Relaxed surfaces of CuMnAs (Pnma)

Miller indices refer to the conventional cell with roughly a = 6.6 Å, b = 3.9 Å, c = 7.3 Å. A slab's termination, or an adsorbate's site, needn't be the most stable one. Unless it was free, the lattice is the bulk crystal's, which may come from another functional.

A (210) slab (20 As, 20 Cu and 20 Mn atoms), relaxed in r2SCAN:
60
Lattice="7.22 0 0 0 10.1035 0 0 0 25.4285" pbc="T T F"
As 2.647 1.024 7.049
As 0.963 6.076 7.049
Mn 1.362 3.42 7.477
Mn 2.248 8.472 7.477
Cu 0.447 0.476 7.913
Cu 3.163 5.527 7.913
Cu 3.961 2.878 7.956
Cu 6.868 7.93 7.956
As 6.288 2.443 8.1
As 4.542 7.495 8.101
Mn 4.789 0.087 8.175
Mn 6.041 5.138 8.175
Mn 2.34 1.258 9.727
As 2.724 3.95 9.733
Mn 1.27 6.31 9.727
As 0.885 9.002 9.733
Cu 0.362 3.335 10.143
Cu 3.248 8.387 10.143
Cu 6.735 0.973 10.204
Cu 4.095 6.025 10.204
Mn 4.896 2.995 10.691
Mn 5.933 8.046 10.691
As 4.486 0.329 10.806
As 6.344 5.381 10.806
As 0.914 1.787 12.098
As 2.695 6.839 12.098
Mn 2.333 4.172 12.345
Mn 1.276 9.224 12.345
Cu 3.21 1.244 12.744
Cu 6.82 3.808 12.685
Cu 0.4 6.296 12.744
Cu 4.01 8.859 12.685
Mn 5.943 0.879 13.084
Mn 4.886 5.931 13.084
As 4.524 3.264 13.331
As 6.305 8.316 13.331
As 0.876 4.723 14.623
As 2.734 9.775 14.623
Mn 1.286 2.057 14.737
Mn 2.323 7.109 14.738
Cu 3.125 4.079 15.225
Cu 0.485 9.13 15.225
Cu 3.972 1.716 15.286
Cu 6.858 6.768 15.286
As 6.334 1.102 15.695
Mn 5.95 3.794 15.701
As 4.495 6.154 15.696
Mn 4.88 8.846 15.701
As 2.678 2.609 17.328
Mn 1.179 4.965 17.253
As 0.932 7.661 17.328
Mn 2.431 10.017 17.253
Cu 0.351 2.173 17.472
Cu 4.057 4.576 17.516
Cu 3.258 7.225 17.472
Cu 6.773 9.628 17.516
Mn 4.972 1.632 17.952
Mn 5.858 6.684 17.952
As 6.257 4.028 18.38
As 4.573 9.08 18.38

A (110) slab (16 As, 16 Cu and 16 Mn atoms), relaxed in r2SCAN with the first 18 atoms held:
48
Lattice="7.22 0 0 0 7.5985 0 0 0 27.4953" pbc="T T F"
Mn 2.334 4.066 11.389
Cu 6.81 3.617 11.652
As 4.513 2.914 12.065
As 2.707 6.629 12.114
Cu 0.41 5.926 12.527
Mn 4.886 5.477 12.79
Mn 1.276 1.24 13.047
Cu 4.02 0.791 13.311
As 6.317 0.088 13.723
As 0.903 3.803 13.772
Cu 3.2 3.1 14.185
Mn 5.944 2.651 14.448
Mn 2.334 6.012 14.705
Cu 6.81 5.563 14.969
As 2.707 0.976 15.431
As 4.513 4.86 15.381
Cu 0.41 0.273 15.843
Mn 4.886 7.423 16.106
As 0.908 0.179 7.132
Cu 3.069 6.967 7.84
Mn 6.033 6.726 8.02
Mn 2.215 2.137 8.231
Cu 6.847 1.682 8.533
As 4.526 1.108 8.606
As 2.732 4.686 8.64
Cu 0.499 3.988 9.287
Mn 4.837 3.53 9.5
Mn 1.246 6.86 9.65
Cu 4.023 6.347 10.055
As 6.316 5.654 10.345
As 0.944 1.869 10.58
Cu 3.283 1.109 10.794
Mn 5.941 0.689 11.113
Mn 1.279 3.201 16.382
Cu 3.936 2.782 16.701
As 6.276 2.022 16.915
As 0.904 5.835 17.15
Cu 3.197 5.143 17.44
Mn 5.974 4.629 17.845
Mn 2.383 0.361 17.995
Cu 6.721 7.501 18.208
As 2.693 2.782 18.889
As 4.488 6.803 18.855
Cu 0.373 2.209 18.962
Mn 5.005 1.753 19.264
Mn 1.186 4.763 19.475
Cu 4.151 4.522 19.655
As 6.312 3.712 20.363

A (112) slab (20 As, 20 Cu and 20 Mn atoms), relaxed in r2SCAN:
60
Lattice="7.5985 0 0 3.8906 9.8039 0 0 0 25.3066" pbc="T T F"
As 3.809 1.366 6.992
As 10.828 8.926 6.982
Cu 5.351 3.111 7.473
Mn 1.375 0.663 7.568
Mn 8.392 8.838 7.923
Mn 7.062 5.345 7.985
Cu 10.289 6.824 7.978
Cu 5.071 7.671 7.986
As 7.75 2.927 8.093
Mn 2.71 3.362 8.188
As 4.579 5.286 8.154
Cu 6.228 0.987 8.402
Cu 3.76 1.161 9.489
As 8.488 6.671 9.54
As 5.88 9.154 9.697
Mn 10.905 8.521 9.883
Mn 5.486 3.295 10.075
Cu 3.04 5.467 10.145
Cu 8.35 4.186 10.162
Mn 5.809 6.461 10.327
Mn 0.718 1.448 10.518
As 2.912 3.074 10.847
As 5.781 0.693 10.862
Cu 7.968 8.673 10.872
As 6.629 4.474 11.991
As 3.757 6.935 11.991
Cu 5.606 8.69 12.088
Mn 8.831 6.103 12.293
Mn 3.531 1.067 12.496
Cu 8.736 3.237 12.574
Cu 6.46 2.08 12.734
Mn 4.065 4.25 12.811
Mn 10.253 9.019 13.014
Cu 5.881 6.43 13.22
As 0.968 0.842 13.317
As 7.729 8.186 13.317
As 9.415 4.626 14.444
Cu 3.521 6.449 14.436
As 4.685 2.243 14.46
Mn 6.88 3.869 14.789
Mn 5.677 8.659 14.981
Cu 6.845 1.131 15.146
Mn 2.11 2.024 15.231
Cu 8.448 9.654 15.162
Mn 8.182 6.6 15.424
As 5.608 5.965 15.611
Cu 3.835 4.155 15.819
As 10.598 8.45 15.768
Cu 8.972 4.331 16.904
Mn 4.889 1.953 17.119
As 3.017 0.031 17.154
As 7.447 2.392 17.213
Cu 6.419 7.449 17.321
Cu 8.798 8.297 17.329
Mn 4.425 9.777 17.322
Mn 3.098 6.283 17.387
Mn 6.224 4.654 17.741
Cu 2.247 2.207 17.833
As 3.791 3.95 18.316
As 8.261 6.194 18.325

A (111) slab (16 As, 16 Cu and 16 Mn atoms, net moment 0.6 μB), relaxed in r2SCAN with the first 19 atoms held:
48
Lattice="7.5985 0 0 1.9453 7.9451 0 0 0 26.2228" pbc="T T F"
Cu 3.617 0.882 10.948
As 2.914 3.142 11.532
As 3.803 7.135 11.487
Mn 0.706 1.452 11.783
Mn 8.838 6.493 11.99
As 6.629 4.803 12.241
As 5.741 0.81 12.286
Cu 5.926 7.063 12.825
Mn 4.066 4.84 13.056
Cu 1.154 3.835 13.167
Cu 6.444 2.726 13.62
Mn 3.532 1.721 13.731
Cu 3.617 7.443 13.961
As 0.969 1.758 14.546
As 1.857 5.751 14.501
Mn 6.359 0.068 14.796
Mn 6.893 5.109 15.004
As 4.684 3.419 15.254
As 5.741 7.371 15.299
As 4.456 4.061 7.085
Cu 4.982 6.224 7.841
Cu 2.698 5.301 7.88
Cu 5.315 2.218 8.275
Mn 6.772 4.397 8.289
As 3.695 0.444 8.429
Mn 2.663 2.736 8.851
As 7.647 2.155 9.103
As 8.521 6.119 9.082
Mn 3.151 7.812 9.088
Cu 5.943 0.396 9.836
Mn 6.017 6.262 10.164
Cu 3.102 5.19 10.265
Cu 8.362 4.074 10.567
Mn 5.493 3.09 10.783
Cu 3.957 5.684 15.921
Mn 2.159 3.385 16.08
Cu 6.786 2.479 16.203
Cu 4.484 1.342 16.668
Mn 1.663 0.289 16.945
Cu 1.671 6.224 16.936
As 6.539 0.422 17.679
As 7.474 4.462 17.666
Mn 6.263 6.702 17.732
Mn 4.871 3.834 17.854
As 2.952 2.034 18.44
Cu 2.227 4.336 18.442
As 3.834 6.089 18.427
Mn 8.057 2.21 18.567
